Relaxed point defects in AlTiN2 (R-3m)

Each is one defect in a periodic cell, named by the atoms that it adds and removes. Nearby atoms may have rearranged, and its site needn't be the most stable one. Unless it was free, the lattice is the bulk crystal's, which may come from another functional.

One interstitial H atom (Al13HN26Ti13), relaxed in r2SCAN with the lattice free:
53
Lattice="5.8187 -1.6797 -9.7968 -4.3641 -4.1993 -9.7968 0 0 -14.6952" pbc="T T T"
N 1.457 -5.82 -30.469
Al 0.002 -5.032 -29.39
N 1.45 -4.188 -28.245
Ti 1.464 -5.862 -26.935
Ti 2.9 -3.344 -26.95
N 4.36 -2.517 -25.673
N 0.004 -5.031 -25.647
Al -1.458 -4.202 -24.492
Al 1.463 -4.2 -24.491
N 0.007 -3.359 -23.341
N 2.924 -3.358 -23.346
Ti -0.008 -5.041 -22.052
Ti 1.467 -2.533 -22.037
Ti 4.418 -2.549 -22.049
N -1.459 -4.201 -20.749
N 1.449 -4.206 -20.743
N 2.918 -1.684 -20.749
Al -2.909 -3.354 -19.593
Al -0.001 -3.363 -19.605
Al 2.908 -3.363 -19.593
N -0.003 -5.044 -18.473
N -1.455 -2.519 -18.468
N 1.459 -2.522 -18.468
N 4.364 -2.523 -18.443
Ti -1.445 -4.206 -17.154
Ti 1.451 -4.216 -17.153
Ti 0.002 -1.679 -17.17
Ti 2.915 -1.669 -17.154
N 0.004 -3.366 -15.876
N 1.462 -0.835 -15.876
N -2.897 -3.362 -15.844
N 2.91 -3.348 -15.844
Al -1.447 -2.517 -14.727
Al 1.453 -2.516 -14.727
Al 4.365 -2.514 -14.706
N 0.002 -1.679 -13.727
N -4.36 -4.196 -13.569
N -1.445 -4.201 -13.574
N 2.91 -1.672 -13.574
Ti -2.888 -3.356 -12.255
Ti 0.002 -3.299 -12.252
Ti 1.405 -0.869 -12.252
H 0.002 -1.679 -11.781
N -1.503 -2.548 -10.876
N 1.508 -2.549 -10.876
Al 0.002 -1.679 -9.752
Al 2.918 -1.682 -9.796
N -2.913 -3.37 -8.651
N 1.455 -0.836 -8.646
Ti -1.47 -2.521 -7.342
N 0.002 -1.679 -6.048
Al 1.463 -0.84 -4.91
Al 0.002 -0.005 -0.032
